Relaxed surfaces of BiTiNbO6 (Pna21)

Miller indices refer to the conventional cell with roughly a = 11.0 Å, b = 5.3 Å, c = 7.5 Å. A slab's termination, or an adsorbate's site, needn't be the most stable one. Unless it was free, the lattice is the bulk crystal's, which may come from another functional.

A (100) slab (4 Bi, 4 Nb, 24 O and 4 Ti atoms), relaxed in r2SCAN+rVV10:
36
Lattice="5.3177 0 0 0 7.4859 0 0 0 25.2192" pbc="T T F"
O 4.761 0.183 7.24
O 4.874 3.543 7.209
Bi 3.532 1.88 7.599
O 0.791 5.677 8.476
Nb 0.378 3.911 8.846
Ti 0.293 7.464 8.807
O 5.024 1.873 9.131
O 2.109 0.455 9.278
O 2.148 3.333 9.334
O 4.648 4.263 10.386
O 4.656 6.993 10.368
Nb 2.87 0.002 10.967
O 2.284 5.617 10.994
Ti 2.888 3.678 11.081
O 3.415 1.887 11.283
Bi 0.27 5.583 12.205
O 1.447 0.278 12.325
O 1.443 3.478 12.312
O 3.87 4.021 12.895
O 3.875 7.221 12.907
Bi 5.047 1.84 13.014
O 1.902 5.63 13.936
Ti 2.43 7.421 14.139
O 3.034 1.874 14.225
Nb 2.447 3.745 14.253
O 0.669 0.52 14.833
O 0.661 3.25 14.851
O 3.209 4.198 15.941
O 3.17 7.076 15.886
O 0.293 5.616 16.088
Nb 4.939 0.168 16.373
Ti 5.025 3.721 16.412
O 4.526 1.934 16.743
Bi 1.785 5.623 17.62
O 0.556 3.926 17.979
O 0.443 7.286 18.01

A (110) slab (20 Bi, 20 Nb, 120 O and 20 Ti atoms), relaxed in r2SCAN+rVV10 with the first 72 atoms held:
180
Lattice="7.4859 0 0 0 12.2398 0 0 0 38.6066" pbc="T T F"
O 1.9 12.16 14.721
O 1.878 9.171 14.947
Ti 7.438 2.966 15.025
Nb 3.79 3.061 15.041
Ti 7.438 8.932 15.344
O 7.054 10.748 15.276
O 4.217 10.808 15.275
Nb 3.79 9.004 15.407
O 1.878 2.805 15.459
O 0.299 6.823 15.49
O 3.478 6.813 15.506
O 4.042 1.23 15.744
O 7.221 1.224 15.762
O 5.643 8.44 15.878
O 7.054 4.044 16.487
O 4.217 4.08 16.536
Bi 5.617 6.189 16.466
Bi 1.874 0.861 16.848
Bi 5.617 12.067 16.969
O 0.474 8.848 17.281
O 3.311 8.884 17.329
Bi 1.874 6.738 17.351
O 1.9 4.488 17.938
O 0.299 11.698 18.073
O 3.478 11.704 18.055
O 4.042 6.105 18.327
O 7.221 6.115 18.311
Nb 0.047 3.924 18.41
O 5.621 10.123 18.358
O 0.474 2.12 18.542
O 3.311 2.18 18.54
Ti 3.695 3.996 18.473
Nb 0.047 9.867 18.776
Ti 3.695 9.962 18.792
O 5.621 3.757 18.87
O 5.643 0.768 19.096
O 1.9 9.849 19.51
O 1.878 6.861 19.737
Ti 7.438 0.656 19.814
Nb 3.79 0.75 19.831
Ti 7.438 6.622 20.133
O 7.054 8.438 20.066
O 4.217 8.498 20.064
O 1.878 0.494 20.248
Nb 3.79 6.694 20.197
O 0.299 4.513 20.28
O 3.478 4.503 20.296
O 4.042 11.16 20.534
O 7.221 11.153 20.552
O 5.643 6.13 20.668
O 7.054 1.733 21.277
O 4.217 1.77 21.325
Bi 5.617 3.879 21.255
Bi 1.874 10.791 21.637
Bi 5.617 9.756 21.759
Bi 1.874 4.428 22.141
O 0.474 6.538 22.071
O 3.311 6.574 22.119
O 1.9 2.177 22.728
O 3.478 9.394 22.844
O 0.299 9.387 22.862
O 4.042 3.794 23.116
O 7.221 3.804 23.1
O 5.621 7.813 23.148
Nb 0.047 1.614 23.199
Ti 3.695 1.685 23.263
O 0.474 12.049 23.332
O 3.311 12.11 23.33
Nb 0.047 7.557 23.565
Ti 3.695 7.651 23.582
O 5.621 1.446 23.659
O 5.643 10.698 23.886
Bi 5.596 4.458 7.713
O 0.534 1.195 7.803
O 3.262 1.194 7.921
Bi 1.941 11.679 7.879
O 1.902 9.036 8.173
O 0.187 4.143 8.511
O 3.556 4.152 8.528
O 5.614 2.566 8.664
O 5.642 8.54 8.723
O 3.953 10.73 8.748
O 7.333 10.756 8.747
Nb 0.117 8.693 8.926
Ti 3.716 8.77 8.93
O 3.416 6.914 9.025
O 0.373 6.854 9.068
Nb 0.118 2.29 9.171
Ti 3.687 2.313 9.178
O 5.628 5.45 9.555
O 1.897 2.323 9.956
O 1.895 11.619 10.063
Nb 3.638 5.444 10.173
Ti 7.466 5.356 10.192
O 4.26 0.934 10.506
O 7.013 0.892 10.467
Ti 7.444 11.343 10.495
Nb 3.905 11.35 10.596
O 1.837 5.162 10.743
O 0.325 9.124 10.714
O 3.503 9.133 10.695
O 4.034 3.602 11.033
O 7.204 3.588 11.001
O 5.668 10.767 11.033
O 4.197 6.419 11.745
O 7.022 6.393 11.728
Bi 5.59 8.341 11.825
Bi 5.603 2.302 12.089
Bi 1.893 3.175 12.073
O 0.488 11.185 12.453
O 3.298 11.211 12.489
Bi 1.873 9.139 12.599
O 1.897 6.838 13.173
O 0.31 1.779 13.305
O 3.462 1.786 13.279
O 4.081 8.449 13.509
O 7.189 8.454 13.499
O 5.613 0.172 13.585
Nb 0.088 6.226 13.621
Ti 3.706 6.276 13.671
O 0.479 4.436 13.767
O 3.294 4.501 13.758
Ti 3.659 0.055 13.993
Nb 7.477 12.208 13.952
O 5.619 6.102 14.068
O 5.637 3.112 14.317
O 1.894 7.506 24.29
O 1.876 4.516 24.538
Ti 7.402 10.562 24.614
Nb 3.734 10.65 24.655
O 7.037 6.117 24.848
O 4.222 6.181 24.839
Ti 7.449 4.341 24.936
Nb 3.831 4.391 24.986
O 1.87 10.446 25.022
O 0.338 2.168 25.098
O 3.446 2.164 25.107
O 4.053 8.838 25.301
O 7.205 8.832 25.328
O 5.64 3.78 25.433
Bi 5.616 1.479 26.008
O 7.041 11.647 26.118
O 4.231 11.672 26.153
Bi 5.636 7.442 26.534
Bi 1.86 8.316 26.517
Bi 1.847 2.277 26.781
O 0.454 4.198 26.862
O 3.279 4.225 26.878
O 0.291 7.015 27.573
O 3.461 7.03 27.606
O 1.925 12.09 27.573
O 4.068 1.494 27.893
O 7.246 1.485 27.912
O 5.58 5.456 27.863
Nb 0.162 11.507 28.011
O 0.517 9.683 28.1
O 3.27 9.726 28.14
Ti 3.701 11.514 28.111
Nb 7.381 5.174 28.433
Ti 3.723 5.262 28.415
O 5.638 11.239 28.543
O 5.64 8.294 28.651
O 1.885 5.167 29.052
Nb 3.861 8.328 29.436
Ti 7.43 8.305 29.429
O 4.116 3.764 29.538
O 7.159 3.703 29.581
Ti 7.459 1.847 29.677
Nb 3.86 1.924 29.681
O 1.899 2.078 29.884
O 1.871 8.052 29.942
O 0.21 12.128 29.858
O 3.59 12.101 29.859
O 3.93 6.475 30.095
O 7.299 6.466 30.079
O 5.645 1.582 30.433
O 7.005 9.424 30.686
Bi 5.684 11.179 30.728
O 4.277 9.423 30.803
Bi 1.853 6.159 30.893
